Relaxed crystal structures

ScNbC2 (R-3m), relaxed in r2SCAN+rVV10:
{"group": "R-3m", "cell": {"a": 3.197, "c": 15.878}, "sites": [["Sc", "3a", 0, 0, 0], ["Nb", "3b", 0, 0, 0.5], ["C", "6c", 0, 0, 0.2453]]}

LaThC2 (R-3m), relaxed in r2SCAN+rVV10:
{"group": "R-3m", "cell": {"a": 3.784, "c": 18.599}, "sites": [["La", "3a", 0, 0, 0], ["Th", "3b", 0, 0, 0.5], ["C", "6c", 0, 0, 0.2433]]}

LaPaC2 (R-3m), relaxed in r2SCAN+rVV10:
{"group": "R-3m", "cell": {"a": 3.698, "c": 18.384}, "sites": [["La", "3a", 0, 0, 0], ["Pa", "3b", 0, 0, 0.5], ["C", "6c", 0, 0, 0.2359]]}

ThPaC2 (R-3m), relaxed in r2SCAN+rVV10:
{"group": "R-3m", "cell": {"a": 3.677, "c": 18.108}, "sites": [["Th", "3a", 0, 0, 0], ["Pa", "3b", 0, 0, 0.5], ["C", "6c", 0, 0, 0.241]]}

Th2SiC (R-3m), relaxed in r2SCAN+rVV10:
{"group": "R-3m", "cell": {"a": 3.948, "c": 20.419}, "sites": [["Si", "3a", 0, 0, 0], ["C", "3b", 0, 0, 0.5], ["Th", "6c", 0, 0, 0.2393]]}

LaTaC2 (R-3m), relaxed in r2SCAN+rVV10:
{"group": "R-3m", "cell": {"a": 3.343, "c": 17.964}, "sites": [["La", "3a", 0, 0, 0], ["Ta", "3b", 0, 0, 0.5], ["C", "6c", 0, 0, 0.232]]}

AcPaC2 (R-3m), relaxed in r2SCAN+rVV10:
{"group": "R-3m", "cell": {"a": 3.749, "c": 18.851}, "sites": [["Ac", "3a", 0, 0, 0], ["Pa", "3b", 0, 0, 0.5], ["C", "6c", 0, 0, 0.2327]]}

Th2CSb (R-3m), relaxed in r2SCAN+rVV10:
{"group": "R-3m", "cell": {"a": 3.998, "c": 21.629}, "sites": [["Sb", "3a", 0, 0, 0], ["C", "3b", 0, 0, 0.5], ["Th", "6c", 0, 0, 0.2323]]}

Th2GeC (R-3m), relaxed in r2SCAN+rVV10:
{"group": "R-3m", "cell": {"a": 3.965, "c": 20.463}, "sites": [["Ge", "3a", 0, 0, 0], ["C", "3b", 0, 0, 0.5], ["Th", "6c", 0, 0, 0.2387]]}
